Relaxed structures from a DFT study of gaseous Si2Cl6; name: hexachlorodisilane (HCDS)

They can include metastable forms and fragments. An ion may have rearranged or come apart. Learned potentials proposed many of the starting structures.

The cation of Si(SiCl3)Cl3 (6 Cl and 2 Si atoms, charge +1, doublet), relaxed in ωB97X-D3(BJ):
8
pbc="F F F"
Si 0.24 1.061 0.727
Cl -0.287 -0.274 -2.543
Si -0.239 -1.06 -0.726
Cl 1.334 -2.181 -0.291
Cl -1.974 -1.652 0.023
Cl -1.333 2.183 0.288
Cl 0.283 0.274 2.543
Cl 1.976 1.65 -0.021

The anion of Si(SiCl3)Cl3 (6 Cl and 2 Si atoms, charge -1, doublet), relaxed in ωB97X-D3(BJ):
8
pbc="F F F"
Si -0.277 1.095 0.382
Cl 0.064 -0.887 -2.455
Si 0.274 -1.094 -0.384
Cl 1.794 -2.604 -0.286
Cl -1.403 -2.189 0.22
Cl -1.789 2.615 0.29
Cl -0.069 0.88 2.452
Cl 1.405 2.185 -0.218
